Relaxed structures: P6222 TaGe2(10-11) on C2/c Pd5B2(100)

2 cells of TaGe2(10-11) on 3 of Pd5B2(100), with [1-210] along [010]; the film is strained by +2.9% and +0.3% in the plane and −0.7% along its normal. The learned potential PET-MAD placed the film on the substrate, for up to three pairs of terminations. DFT then relaxed up to 6 Å on each side of the interface, with the rest of the substrate held and the rest of the film rigid, and the same atoms of each slab alone.

The interface (24 B, 48 Ge, 60 Pd and 24 Ta atoms), relaxed in r2SCAN+rVV10:
156
Lattice="4.9627 0 0 0 16.4307 0 0 0 40.32" pbc="T T F"
Pd 3.024 1.745 7.114
Pd 1.935 4.484 7.113
Pd 3.024 7.222 7.114
Pd 1.935 9.96 7.113
Pd 3.024 12.699 7.114
Pd 1.935 15.437 7.113
B 1.202 0.889 7.575
B 3.755 3.627 7.573
B 1.202 6.366 7.575
B 3.755 9.104 7.573
B 1.202 11.843 7.575
B 3.755 14.581 7.573
Pd 0.412 2.589 8.398
Pd 4.547 5.327 8.4
Pd 0.412 8.066 8.398
Pd 4.547 10.803 8.4
Pd 0.412 13.543 8.398
Pd 4.547 16.28 8.4
Pd 2.072 0.629 9.559
Pd 2.886 3.368 9.558
Pd 2.072 6.106 9.559
Pd 2.886 8.845 9.558
Pd 2.072 11.583 9.559
Pd 2.886 14.322 9.558
B 1.472 2.201 10.843
B 3.487 4.939 10.841
B 1.472 7.677 10.843
B 3.487 10.416 10.841
B 1.472 13.154 10.843
B 3.487 15.893 10.841
Pd 4.492 1.368 10.952
Pd 0.468 4.106 10.953
Pd 4.492 6.844 10.952
Pd 0.468 9.583 10.953
Pd 4.492 12.321 10.952
Pd 0.468 15.059 10.953
Pd 2.134 0.573 12.224
Pd 2.829 3.311 12.224
Pd 2.134 6.05 12.224
Pd 2.829 8.788 12.224
Pd 2.134 11.527 12.224
Pd 2.829 14.265 12.224
Pd 0.453 2.542 13.34
Pd 0.453 13.479 13.343
Pd 4.493 5.278 13.41
Pd 0.431 7.988 13.449
Pd 4.53 10.703 13.378
Pd 4.531 16.202 13.362
B 3.52 1.667 13.635
B 3.499 12.613 13.625
B 1.451 4.437 13.672
B 3.467 7.167 13.736
B 1.464 9.865 13.68
B 1.466 15.358 13.659
Pd 2.207 0.454 14.924
Pd 2.794 3.223 14.897
Pd 2.095 6.01 14.936
Pd 2.798 14.16 14.913
Pd 2.737 8.71 14.997
Pd 2.177 11.383 14.961
Pd 4.688 1.34 15.719
Pd 4.634 12.344 15.696
Pd 0.314 4.12 15.821
Pd 4.553 6.83 15.915
Pd 0.356 15.032 15.852
Pd 0.204 9.584 16.038
B 3.875 2.937 16.833
B 1.071 11.286 16.807
B 1.179 0.18 16.912
B 3.787 13.864 16.92
B 0.891 5.656 17.179
Pd 1.987 2.066 17.32
Pd 2.861 4.815 17.348
B 3.926 8.36 17.255
Pd 1.886 7.499 17.446
Pd 1.783 13.222 17.384
Pd 3.205 15.788 17.388
Pd 2.624 10.139 17.664
Pd 4.118 12.238 18.336
Pd 4.534 1.551 18.382
Pd 0.331 4.105 18.558
Pd 4.406 6.714 18.671
Pd 0.959 15.571 18.77
Pd 0.095 9.364 18.98
Ge 1.258 11.687 19.278
Ge 2.859 3.238 19.433
Ge 2.453 8.433 19.733
Ta 1.933 5.836 20.052
Ge 4.328 0.147 20.319
Ta 4.332 13.934 20.262
Ta 3.159 10.789 20.803
Ta 0.605 2.512 20.902
Ge 4.372 4.946 20.939
Ge 1.87 13.177 21.221
Ta 4.432 7.611 21.38
Ta 1.936 15.799 21.443
Ge 0.705 9.947 21.713
Ge 3.031 1.794 21.845
Ge 1.911 4.203 22.444
Ge 1.961 6.886 22.446
Ge 4.503 12.289 22.469
Ge 4.422 15.011 22.628
Ge 3.176 9.159 23.113
Ge 0.639 0.902 23.182
Ta 4.429 3.28 23.617
Ge 4.389 6.01 23.618
Ta 1.972 11.502 23.624
Ge 1.916 14.21 23.692
Ta 3.107 0.143 24.332
Ta 0.678 8.358 24.278
Ge 1.912 2.515 24.868
Ta 1.913 5.24 24.881
Ge 4.404 10.687 24.883
Ta 4.418 13.41 24.926
Ge 3.155 7.582 25.459
Ge 0.674 15.797 25.459
Ge 4.437 1.704 26.06
Ge 4.437 4.412 26.098
Ge 1.955 9.92 26.06
Ge 1.956 12.628 26.098
Ge 0.671 6.753 26.7
Ge 3.152 14.969 26.7
Ta 1.936 0.906 27.266
Ge 1.904 3.643 27.273
Ta 4.417 9.122 27.266
Ge 4.386 11.858 27.273
Ta 3.162 5.983 27.871
Ta 0.68 14.198 27.871
Ge 4.397 0.119 28.462
Ta 4.424 2.843 28.455
Ge 1.916 8.334 28.462
Ta 1.943 11.058 28.455
Ge 0.661 5.148 29.075
Ge 3.143 13.363 29.075
Ge 1.98 2.03 29.683
Ge 4.452 7.483 29.658
Ge 4.462 10.245 29.683
Ge 1.971 15.699 29.658
Ge 3.203 4.362 30.387
Ge 0.722 12.577 30.387
Ta 1.957 6.738 30.71
Ta 4.439 14.954 30.71
Ge 4.422 1.233 30.902
Ge 1.941 9.448 30.902
Ta 0.663 3.594 31.432
Ta 3.145 11.809 31.432
Ta 1.935 0.424 31.988
Ta 4.416 8.64 31.988
Ge 4.411 5.965 32.264
Ge 1.93 14.18 32.264
Ge 3.184 2.746 32.675
Ge 0.703 10.961 32.675
Ge 1.911 5.355 33.125
Ge 4.393 13.57 33.125
Ge 1.917 8.063 33.182
Ge 4.399 16.278 33.182

The strained slab of P6222 TaGe2(10-11) alone (48 Ge and 24 Ta atoms), relaxed in r2SCAN+rVV10:
72
Lattice="4.9627 0 0 0 16.4307 0 0 0 26.88" pbc="T T F"
Ge 2.93 3.28 6.529
Ge 0.449 11.496 6.529
Ge 4.602 0.054 7.127
Ge 2.12 8.269 7.127
Ta 1.874 5.662 7.372
Ta 4.355 13.877 7.372
Ta 0.594 2.515 7.909
Ta 3.075 10.73 7.909
Ge 4.337 4.859 8.008
Ge 1.855 13.074 8.008
Ta 4.422 7.491 8.463
Ta 1.941 15.706 8.463
Ge 3.082 1.687 8.666
Ge 0.601 9.903 8.666
Ge 1.97 4.024 9.58
Ge 4.451 12.239 9.58
Ge 1.932 6.759 9.668
Ge 4.413 14.974 9.668
Ge 0.662 0.839 10.182
Ge 3.143 9.054 10.182
Ta 4.407 3.176 10.669
Ge 4.366 5.902 10.692
Ta 1.925 11.391 10.669
Ge 1.885 14.117 10.692
Ta 3.109 0.055 11.403
Ta 0.628 8.27 11.403
Ge 1.904 2.404 11.934
Ge 4.385 10.62 11.934
Ta 1.909 5.136 12.004
Ta 4.39 13.351 12.004
Ge 3.141 7.5 12.528
Ge 0.66 15.715 12.528
Ge 4.423 1.623 13.129
Ge 1.941 9.838 13.129
Ge 4.423 4.331 13.167
Ge 1.942 12.546 13.167
Ge 0.656 6.671 13.769
Ge 3.138 14.887 13.769
Ta 1.921 0.824 14.335
Ge 1.89 3.561 14.342
Ta 4.403 9.04 14.335
Ge 4.372 11.777 14.342
Ta 3.148 5.901 14.941
Ta 0.666 14.117 14.941
Ge 4.383 0.037 15.531
Ta 4.41 2.761 15.524
Ge 1.902 8.253 15.531
Ta 1.929 10.976 15.524
Ge 0.647 5.066 16.145
Ge 3.128 13.282 16.145
Ge 4.438 7.402 16.727
Ge 1.957 15.617 16.727
Ge 1.966 1.948 16.752
Ge 4.447 10.163 16.752
Ge 3.189 4.28 17.456
Ge 0.708 12.495 17.456
Ta 1.943 6.657 17.779
Ta 4.425 14.872 17.779
Ge 4.408 1.151 17.971
Ge 1.926 9.367 17.971
Ta 0.649 3.512 18.501
Ta 3.131 11.727 18.501
Ta 1.92 0.343 19.057
Ta 4.402 8.558 19.057
Ge 4.397 5.883 19.333
Ge 1.915 14.098 19.333
Ge 3.17 2.664 19.744
Ge 0.688 10.879 19.744
Ge 1.897 5.273 20.194
Ge 4.378 13.489 20.194
Ge 1.903 7.981 20.251
Ge 4.384 16.196 20.251

The interface (24 B, 48 Ge, 60 Pd and 24 Ta atoms), relaxed in r2SCAN+rVV10:
156
Lattice="4.9627 0 0 0 16.4307 0 0 0 40.32" pbc="T T F"
Pd 3.024 1.745 7.039
Pd 1.935 4.484 7.037
Pd 3.024 7.222 7.039
Pd 1.935 9.96 7.037
Pd 3.024 12.699 7.039
Pd 1.935 15.437 7.037
B 1.202 0.889 7.499
B 3.755 3.627 7.497
B 1.202 6.366 7.499
B 3.755 9.104 7.497
B 1.202 11.843 7.499
B 3.755 14.581 7.497
Pd 0.412 2.589 8.323
Pd 4.547 5.327 8.325
Pd 0.412 8.066 8.323
Pd 4.547 10.803 8.325
Pd 0.412 13.543 8.323
Pd 4.547 16.28 8.325
Pd 2.072 0.629 9.483
Pd 2.886 3.368 9.483
Pd 2.072 6.106 9.483
Pd 2.886 8.845 9.483
Pd 2.072 11.583 9.483
Pd 2.886 14.322 9.483
B 1.472 2.201 10.768
B 3.487 4.939 10.766
B 1.472 7.677 10.768
B 3.487 10.416 10.766
B 1.472 13.154 10.768
B 3.487 15.893 10.766
Pd 4.492 1.368 10.877
Pd 0.468 4.106 10.877
Pd 4.492 6.844 10.877
Pd 0.468 9.583 10.877
Pd 4.492 12.321 10.877
Pd 0.468 15.059 10.877
Pd 2.134 0.573 12.148
Pd 2.829 3.311 12.148
Pd 2.134 6.05 12.148
Pd 2.829 8.788 12.148
Pd 2.134 11.527 12.148
Pd 2.829 14.265 12.148
Pd 4.515 5.25 13.296
Pd 0.468 8.029 13.307
Pd 4.497 16.224 13.34
Pd 0.429 2.506 13.356
Pd 4.521 10.751 13.385
Pd 0.455 13.482 13.35
B 3.471 1.678 13.619
B 1.449 4.406 13.589
B 3.502 7.163 13.566
B 1.483 9.923 13.613
B 3.51 12.654 13.63
B 1.469 15.385 13.617
Pd 2.8 3.273 14.837
Pd 2.11 6.013 14.798
Pd 2.909 8.801 14.817
Pd 2.131 11.531 14.845
Pd 2.066 0.573 14.858
Pd 2.854 14.259 14.854
Pd 4.61 6.838 15.659
Pd 0.299 4.08 15.819
Pd 0.348 15.085 15.784
Pd 4.487 1.339 15.884
Pd 0.492 9.557 15.88
Pd 4.656 12.345 15.908
B 0.97 5.731 16.895
B 3.98 8.434 16.881
B 0.894 0.25 17.041
B 3.814 2.949 17.038
B 3.977 14.011 16.984
Pd 2.924 4.879 17.149
B 1.165 11.166 17.052
Pd 2.079 7.639 17.236
Pd 3.197 10.406 17.185
Pd 2.039 13.12 17.226
Pd 1.785 2.196 17.268
Pd 2.791 15.881 17.388
Pd 4.606 6.855 18.326
Pd 0.245 15.112 18.526
Pd 4.068 1.51 18.733
Pd 0.149 4.177 18.672
Pd 1.081 9.699 18.771
Pd 0.007 12.232 18.851
Ge 1.908 5.908 19.152
Ge 3.19 13.744 19.318
Ge 3.56 10.291 19.566
Ge 1.406 2.292 19.697
Ge 2.482 16.367 20.051
Ge 4.921 8.186 20.377
Ge 3.85 3.164 20.71
Ge 1.323 11.37 20.835
Ta 3.783 5.822 20.95
Ta 1.234 14.068 20.939
Ta 0.083 0.683 21.449
Ta 2.486 8.967 21.578
Ge 1.326 6.568 21.924
Ge 3.732 14.843 21.917
Ta 1.357 3.877 21.968
Ta 3.797 12.142 21.987
Ge 2.585 1.518 22.513
Ge 0.038 9.792 22.57
Ge 3.847 7.383 23.233
Ge 1.368 15.624 23.21
Ge 3.843 4.649 23.259
Ge 1.345 12.903 23.262
Ge 0.102 2.35 23.799
Ge 2.559 10.606 23.834
Ta 3.827 0.003 24.383
Ge 1.309 5.479 24.386
Ta 1.355 8.224 24.371
Ge 3.786 13.699 24.363
Ta 2.564 3.136 25.009
Ta 0.083 11.352 25.009
Ge 1.309 0.792 25.609
Ta 3.816 6.27 25.614
Ge 3.79 9.008 25.609
Ta 1.335 14.485 25.614
Ge 0.076 3.907 26.185
Ge 2.557 12.123 26.185
Ge 3.839 1.569 26.786
Ge 1.358 7.076 26.824
Ge 1.357 9.784 26.786
Ge 3.839 15.291 26.824
Ge 2.554 4.735 27.426
Ge 0.073 12.951 27.426
Ta 1.338 2.367 27.992
Ge 3.788 7.845 28
Ta 3.819 10.582 27.992
Ge 1.306 16.061 28
Ta 0.068 5.521 28.571
Ta 2.549 13.737 28.571
Ta 3.813 0.415 29.226
Ge 3.78 3.155 29.238
Ta 1.332 8.63 29.226
Ge 1.299 11.37 29.238
Ge 2.555 6.306 29.769
Ge 0.074 14.521 29.769
Ge 1.33 3.996 30.294
Ge 3.812 12.212 30.294
Ge 1.342 1.248 30.368
Ge 3.823 9.463 30.368
Ge 0.057 7.142 31.214
Ge 2.539 15.357 31.214
Ta 3.836 4.758 31.501
Ta 1.355 12.974 31.501
Ge 3.793 2.129 31.906
Ge 1.312 10.344 31.906
Ta 2.512 7.958 32.099
Ta 0.03 16.174 32.099
Ta 1.3 2.889 32.565
Ta 3.781 11.105 32.565
Ge 1.521 5.513 32.76
Ge 4.002 13.729 32.76
Ge 2.433 0.541 33.33
Ge 4.915 8.756 33.33

The strained slab of P6222 TaGe2(10-11) alone (48 Ge and 24 Ta atoms), relaxed in r2SCAN+rVV10:
72
Lattice="4.9627 0 0 0 16.4307 0 0 0 26.88" pbc="T T F"
Ge 1.197 2.497 6.585
Ge 1.264 5.121 6.573
Ge 3.678 10.712 6.585
Ge 3.746 13.337 6.573
Ge 4.94 8.146 7.104
Ge 2.459 16.361 7.103
Ge 3.853 3.111 7.616
Ge 1.371 11.326 7.616
Ta 3.773 5.743 7.801
Ta 1.292 13.958 7.801
Ta 0.024 0.72 8.377
Ta 2.505 8.935 8.377
Ge 1.31 6.566 8.82
Ge 3.791 14.781 8.82
Ta 1.363 3.843 9.086
Ta 3.844 12.058 9.086
Ge 2.554 1.478 9.365
Ge 0.072 9.693 9.365
Ge 3.846 4.623 10.145
Ge 3.845 7.364 10.098
Ge 1.365 12.838 10.145
Ge 1.364 15.579 10.098
Ge 0.041 2.286 10.736
Ge 2.522 10.502 10.736
Ge 1.297 5.462 11.313
Ta 1.312 8.183 11.312
Ge 3.778 13.677 11.313
Ta 3.794 16.398 11.312
Ta 2.539 3.105 11.932
Ta 0.058 11.32 11.932
Ge 1.284 0.761 12.531
Ta 3.792 6.238 12.537
Ge 3.766 8.976 12.531
Ta 1.31 14.453 12.537
Ge 0.052 3.875 13.108
Ge 2.533 12.091 13.108
Ge 3.814 1.537 13.709
Ge 1.333 7.044 13.747
Ge 1.333 9.753 13.709
Ge 3.815 15.26 13.747
Ge 2.53 4.704 14.348
Ge 0.048 12.919 14.348
Ta 1.313 2.335 14.915
Ge 3.763 7.814 14.922
Ta 3.795 10.551 14.915
Ge 1.282 16.029 14.922
Ta 0.043 5.49 15.493
Ta 2.524 13.705 15.493
Ta 3.789 0.383 16.149
Ta 1.308 8.599 16.149
Ge 3.756 3.123 16.16
Ge 1.275 11.338 16.16
Ge 2.531 6.274 16.691
Ge 0.049 14.489 16.691
Ge 1.306 3.965 17.216
Ge 3.787 12.18 17.216
Ge 1.317 1.216 17.29
Ge 3.798 9.431 17.29
Ge 0.033 7.11 18.136
Ge 2.514 15.326 18.136
Ta 3.812 4.727 18.424
Ta 1.33 12.942 18.424
Ge 3.769 2.097 18.829
Ge 1.287 10.312 18.829
Ta 2.487 7.927 19.021
Ta 0.006 16.142 19.021
Ta 1.275 2.858 19.488
Ta 3.757 11.073 19.488
Ge 1.496 5.481 19.683
Ge 3.978 13.697 19.683
Ge 2.409 0.509 20.252
Ge 4.89 8.725 20.252

The interface (24 B, 48 Ge, 60 Pd and 24 Ta atoms), relaxed in r2SCAN+rVV10:
156
Lattice="4.9627 0 0 0 16.4307 0 0 0 40.32" pbc="T T F"
Pd 2.087 0.616 7.043
Pd 2.853 3.353 7.044
Pd 2.087 6.093 7.043
Pd 2.853 8.83 7.044
Pd 2.087 11.57 7.043
Pd 2.853 14.307 7.044
Pd 4.535 1.389 8.306
B 1.514 2.244 8.27
Pd 0.41 4.127 8.308
B 3.43 4.983 8.265
Pd 4.535 6.866 8.306
B 1.514 7.721 8.27
Pd 0.41 9.604 8.308
B 3.43 10.46 8.265
Pd 4.535 12.343 8.306
B 1.514 13.198 8.27
Pd 0.41 15.081 8.308
B 3.43 15.937 8.265
Pd 2.144 0.597 9.689
Pd 2.809 3.335 9.691
Pd 2.144 6.073 9.689
Pd 2.809 8.812 9.691
Pd 2.144 11.55 9.689
Pd 2.809 14.289 9.691
Pd 0.431 2.566 10.825
Pd 4.528 5.304 10.824
Pd 0.431 8.043 10.825
Pd 4.528 10.781 10.824
Pd 0.431 13.52 10.825
Pd 4.528 16.258 10.824
B 3.497 1.701 11.163
B 1.461 4.441 11.164
B 3.497 7.178 11.163
B 1.461 9.917 11.164
B 3.497 12.655 11.163
B 1.461 15.394 11.164
Pd 2.127 0.561 12.36
Pd 2.836 3.299 12.36
Pd 2.127 6.038 12.36
Pd 2.836 8.776 12.36
Pd 2.127 11.515 12.36
Pd 2.836 14.253 12.36
Pd 4.608 1.381 13.311
Pd 0.355 4.12 13.311
Pd 4.608 6.858 13.311
Pd 0.355 9.597 13.311
Pd 4.608 12.335 13.311
Pd 0.355 15.073 13.311
B 1.031 0.269 14.431
B 3.863 3.063 14.399
B 3.893 8.474 14.449
B 1.029 11.238 14.445
B 3.909 13.981 14.421
B 0.96 5.737 14.553
Pd 1.993 2.171 14.87
Pd 2.852 4.882 14.931
Pd 2.008 7.611 14.867
Pd 2.887 10.359 14.893
Pd 2.058 13.117 14.916
Pd 2.897 15.849 14.902
Pd 4.601 12.435 15.932
Pd 4.493 1.511 15.952
Pd 4.544 6.897 16.044
Pd 0.313 9.598 15.998
Pd 0.357 15.175 16.02
Pd 0.261 4.205 16.139
B 1.18 2.476 16.794
B 3.757 10.732 16.904
B 1.28 13.527 16.935
B 3.732 16.25 17.012
Pd 1.787 0.546 17.404
B 3.904 5.296 17.406
B 0.888 7.983 17.386
Pd 2.834 8.829 17.411
Pd 1.905 11.596 17.391
Pd 1.893 6.138 17.512
Pd 3.18 14.346 17.523
Pd 2.73 3.492 17.737
Pd 4.416 12.022 18.549
Pd 4.078 1.327 18.598
Pd 0.276 9.508 18.723
Pd 4.396 6.897 18.798
Pd 0.878 14.435 18.829
Pd 0.188 4.265 19.141
Ge 1.279 1.939 19.373
Ge 2.764 10.397 19.53
Ge 2.512 5.201 19.808
Ta 1.922 7.791 20.172
Ta 4.362 16.062 20.433
Ge 4.363 13.433 20.485
Ta 3.142 2.848 20.952
Ge 4.349 8.671 21.067
Ta 0.619 11.097 21.07
Ge 1.885 0.443 21.347
Ta 4.42 6.006 21.515
Ta 1.941 14.249 21.578
Ge 0.689 3.666 21.856
Ge 3.023 11.815 22
Ge 4.503 1.32 22.603
Ge 1.949 6.715 22.567
Ge 1.901 9.389 22.585
Ge 4.423 15.016 22.792
Ge 3.166 4.454 23.25
Ge 0.643 12.71 23.33
Ta 1.969 2.109 23.768
Ge 4.385 7.598 23.753
Ta 4.427 10.328 23.759
Ge 1.918 15.832 23.824
Ta 0.673 5.25 24.417
Ta 3.103 13.461 24.481
Ge 4.403 2.922 25.021
Ta 1.913 8.365 25.019
Ge 1.908 11.089 25.011
Ta 4.416 0.199 25.068
Ge 3.154 6.027 25.6
Ge 0.672 14.242 25.6
Ge 1.954 0.981 26.239
Ge 1.954 3.689 26.201
Ge 4.436 9.196 26.239
Ge 4.435 11.904 26.201
Ge 0.669 6.855 26.841
Ge 3.15 15.07 26.841
Ge 4.384 1.75 27.415
Ta 4.415 4.487 27.407
Ge 1.903 9.965 27.415
Ta 1.934 12.702 27.407
Ta 3.16 7.625 28.013
Ta 0.679 15.841 28.013
Ta 1.941 2.55 28.596
Ge 1.914 5.274 28.604
Ta 4.422 10.766 28.596
Ge 4.396 13.489 28.604
Ge 3.141 0.245 29.217
Ge 0.659 8.46 29.217
Ge 4.46 3.363 29.825
Ge 4.451 6.125 29.799
Ge 1.979 11.579 29.825
Ge 1.969 14.34 29.799
Ge 0.72 1.032 30.528
Ge 3.201 9.247 30.528
Ta 1.956 6.87 30.851
Ta 4.437 15.085 30.851
Ge 1.939 4.16 31.043
Ge 4.42 12.375 31.043
Ta 3.143 1.799 31.573
Ta 0.662 10.015 31.573
Ta 4.414 4.969 32.13
Ta 1.933 13.184 32.13
Ge 4.409 7.643 32.406
Ge 1.928 15.859 32.406
Ge 0.701 2.647 32.816
Ge 3.182 10.863 32.816
Ge 4.391 0.038 33.266
Ge 1.915 5.546 33.323
Ge 1.91 8.253 33.266
Ge 4.397 13.761 33.323
